Relaxed structures: Pm-3n W(100) on R-3m B(01-12)

1 cell of W(100) on 1 of B(01-12), with [001] along [2-1-10]; the film is strained by +0.0% and −2.8% in the plane and +1.0% along its normal. The learned potential PET-MAD placed the film on the substrate, for up to three pairs of terminations. DFT then relaxed up to 6 Å on each side of the interface, with the rest of the substrate held and the rest of the film rigid, and the same atoms of each slab alone.

The interface (B60W20), relaxed in r2SCAN+rVV10:
80
Lattice="4.896 0 0 0 5.0373 0 0 0 43.2" pbc="T T F"
B 2.45 2.429 6.935
B 1.639 3.79 7.285
B 3.258 3.792 7.281
B 0.881 2.325 7.83
B 4.014 2.328 7.827
B 2.448 1.377 8.274
B 2.449 4.796 8.386
B 0.984 3.832 8.876
B 3.911 3.833 8.874
B 1.583 2.267 9.503
B 3.313 2.269 9.501
B 2.447 3.778 9.884
B 4.895 4.814 10.264
B 0.874 1.282 10.652
B 4.024 1.284 10.65
B 1.443 4.736 11.298
B 3.453 4.736 11.298
B 0 3.766 11.747
B 0 2.107 11.887
B 1.443 1.138 12.336
B 3.453 1.138 12.336
B 0.871 4.613 12.995
B 4.025 4.613 12.995
B 0 1.101 13.367
B 2.448 2.114 13.776
B 1.577 3.64 14.148
B 3.319 3.64 14.148
B 1.005 2.078 14.807
B 3.891 2.078 14.807
B 2.448 1.108 15.256
B 2.448 4.487 15.396
B 1.005 3.517 15.845
B 3.891 3.517 15.845
B 1.577 1.955 16.505
B 3.319 1.955 16.505
B 2.448 3.481 16.876
B 0 4.494 17.286
B 0.871 0.982 17.657
B 4.025 0.982 17.657
B 1.443 4.457 18.317
B 3.453 4.457 18.317
B 0 3.488 18.766
B 0 1.828 18.906
B 1.442 0.861 19.356
B 3.454 0.861 19.356
B 0.872 4.335 20.015
B 4.025 4.336 20.015
B 0.001 0.824 20.379
B 2.448 1.831 20.786
B 1.578 3.365 21.174
B 3.32 3.365 21.172
B 1.016 1.779 21.788
B 3.881 1.779 21.787
B 2.449 0.834 22.303
B 2.449 4.226 22.44
B 0.919 3.247 22.827
B 3.978 3.246 22.827
B 1.564 1.738 23.535
B 3.334 1.739 23.533
B 2.447 3.309 23.968
W 4.895 2.601 24.968
W 1.208 0.112 25.211
W 3.681 0.112 25.205
W 2.446 2.595 26.214
W 2.445 0.029 27.604
W 4.893 1.292 27.61
W 4.893 3.78 27.597
W 2.444 2.538 28.809
W 1.221 0.026 30.132
W 3.669 0.027 30.133
W 4.891 2.545 30.132
W 2.446 2.545 31.383
W 2.446 0.027 32.661
W 4.892 1.293 32.679
W 4.895 3.797 32.677
W 2.447 2.544 33.934
W 1.219 0.028 35.135
W 3.684 0.026 35.133
W 0.002 2.547 35.355
W 2.452 2.543 36.337

The slab of R-3m B(01-12) alone (B60), relaxed in r2SCAN+rVV10:
60
Lattice="4.896 0 0 0 5.0373 0 0 0 30.24" pbc="T T F"
B 2.45 2.429 6.728
B 1.639 3.79 7.079
B 3.258 3.792 7.075
B 0.881 2.325 7.623
B 4.014 2.328 7.62
B 2.448 1.377 8.067
B 2.449 4.796 8.18
B 0.984 3.832 8.67
B 3.911 3.833 8.667
B 1.583 2.267 9.296
B 3.313 2.269 9.295
B 2.447 3.778 9.678
B 4.895 4.814 10.057
B 0.874 1.282 10.446
B 4.024 1.284 10.444
B 1.443 4.736 11.091
B 3.453 4.736 11.091
B 0 3.766 11.54
B 0 2.107 11.68
B 1.443 1.138 12.129
B 3.453 1.138 12.129
B 0.871 4.613 12.789
B 4.025 4.613 12.789
B 0 1.101 13.16
B 2.448 2.114 13.57
B 1.577 3.64 13.941
B 3.319 3.64 13.941
B 1.005 2.078 14.601
B 3.891 2.078 14.601
B 2.448 1.108 15.05
B 2.448 4.487 15.19
B 1.005 3.517 15.639
B 3.891 3.517 15.639
B 1.577 1.955 16.299
B 3.319 1.955 16.299
B 2.448 3.481 16.67
B 0 4.494 17.079
B 0.871 0.982 17.451
B 4.025 0.982 17.451
B 1.443 4.457 18.11
B 3.453 4.457 18.11
B 0 3.488 18.559
B 0 1.828 18.699
B 1.441 0.859 19.152
B 3.455 0.859 19.152
B 0.871 4.329 19.803
B 4.025 4.329 19.803
B 0 0.816 20.179
B 2.448 1.843 20.585
B 1.589 3.36 20.953
B 3.306 3.36 20.953
B 0.988 1.798 21.599
B 3.908 1.798 21.599
B 2.448 0.837 22.089
B 2.448 4.254 22.193
B 0.892 3.308 22.628
B 4.004 3.308 22.628
B 1.649 1.847 23.209
B 3.247 1.847 23.209
B 2.448 3.188 23.53

The strained slab of Pm-3n W(100) alone (W20), relaxed in r2SCAN+rVV10:
20
Lattice="4.896 0 0 0 5.0373 0 0 0 25.6" pbc="T T F"
W 4.838 2.52 7.18
W 1.153 0.003 7.315
W 3.627 0.001 7.316
W 2.389 2.521 8.198
W 2.389 0.002 9.709
W 4.837 1.274 9.683
W 4.837 3.767 9.683
W 2.389 2.52 10.876
W 1.166 0.001 12.206
W 3.613 0.002 12.207
W 4.836 2.52 12.207
W 2.391 2.52 13.457
W 2.391 0.003 14.735
W 4.837 1.268 14.754
W 4.84 3.772 14.752
W 2.392 2.519 16.008
W 1.164 0.003 17.209
W 3.629 0.001 17.207
W 4.843 2.522 17.429
W 2.397 2.518 18.412

The interface (B60W20), relaxed in r2SCAN+rVV10:
80
Lattice="4.896 0 0 0 5.0373 0 0 0 43.2" pbc="T T F"
B 2.45 2.429 7.121
B 1.639 3.79 7.472
B 3.258 3.792 7.468
B 0.881 2.325 8.016
B 4.014 2.328 8.013
B 2.448 1.377 8.46
B 2.449 4.796 8.572
B 0.984 3.832 9.063
B 3.911 3.833 9.06
B 1.583 2.267 9.689
B 3.313 2.269 9.688
B 2.447 3.778 10.071
B 4.895 4.814 10.45
B 0.874 1.282 10.839
B 4.024 1.284 10.837
B 1.443 4.736 11.484
B 3.453 4.736 11.484
B 0 3.766 11.933
B 0 2.107 12.073
B 1.443 1.138 12.522
B 3.453 1.138 12.522
B 0.871 4.613 13.182
B 4.025 4.613 13.182
B 0 1.101 13.553
B 2.448 2.114 13.963
B 1.577 3.64 14.334
B 3.319 3.64 14.334
B 1.005 2.078 14.994
B 3.891 2.078 14.994
B 2.448 1.108 15.443
B 2.448 4.487 15.583
B 1.005 3.517 16.031
B 3.891 3.517 16.031
B 1.577 1.955 16.691
B 3.319 1.955 16.691
B 2.448 3.481 17.063
B 0 4.494 17.472
B 0.871 0.982 17.843
B 4.025 0.982 17.843
B 1.443 4.457 18.503
B 3.453 4.457 18.503
B 0 3.488 18.952
B 0 1.828 19.092
B 3.451 0.857 19.55
B 1.445 0.857 19.55
B 0.869 4.332 20.188
B 4.027 4.332 20.188
B 0 0.82 20.576
B 2.448 1.817 21.018
B 1.588 3.363 21.327
B 3.307 3.362 21.328
B 1.009 1.791 22.043
B 3.887 1.791 22.043
B 2.448 0.866 22.573
B 2.448 4.252 22.565
B 0.952 3.317 22.921
B 3.943 3.317 22.921
B 1.531 1.812 23.834
B 3.364 1.812 23.834
B 2.447 3.41 24.122
W 4.895 3.408 24.939
W 4.895 0.888 25.866
W 2.447 2.076 26.097
W 2.447 4.582 26.148
W 4.895 3.409 27.428
W 1.216 0.884 28.584
W 3.677 0.883 28.584
W 2.446 3.398 28.619
W 4.894 3.403 29.918
W 4.895 0.883 31.15
W 2.446 2.142 31.149
W 2.447 4.661 31.15
W 4.895 3.4 32.449
W 2.45 3.402 33.637
W 1.218 0.882 33.654
W 3.681 0.881 33.654
W 0.005 3.397 35.108
W 2.452 2.14 36.012
W 2.456 4.66 36.008
W 0.007 0.886 36.155

The strained slab of Pm-3n W(100) alone (W20), relaxed in r2SCAN+rVV10:
20
Lattice="4.896 0 0 0 5.0373 0 0 0 25.6" pbc="T T F"
W 4.887 3.433 7.198
W 4.887 0.913 8.211
W 2.439 2.187 8.365
W 2.439 4.678 8.366
W 4.887 3.432 9.592
W 1.211 0.913 10.821
W 3.667 0.913 10.82
W 2.439 3.432 10.883
W 4.887 3.432 12.168
W 4.888 0.913 13.394
W 2.439 2.173 13.393
W 2.44 4.692 13.394
W 4.888 3.431 14.692
W 1.212 0.912 15.898
W 3.674 0.911 15.897
W 2.443 3.433 15.88
W 4.894 3.427 17.352
W 2.446 2.17 18.256
W 2.449 4.691 18.252
W 0 0.917 18.399
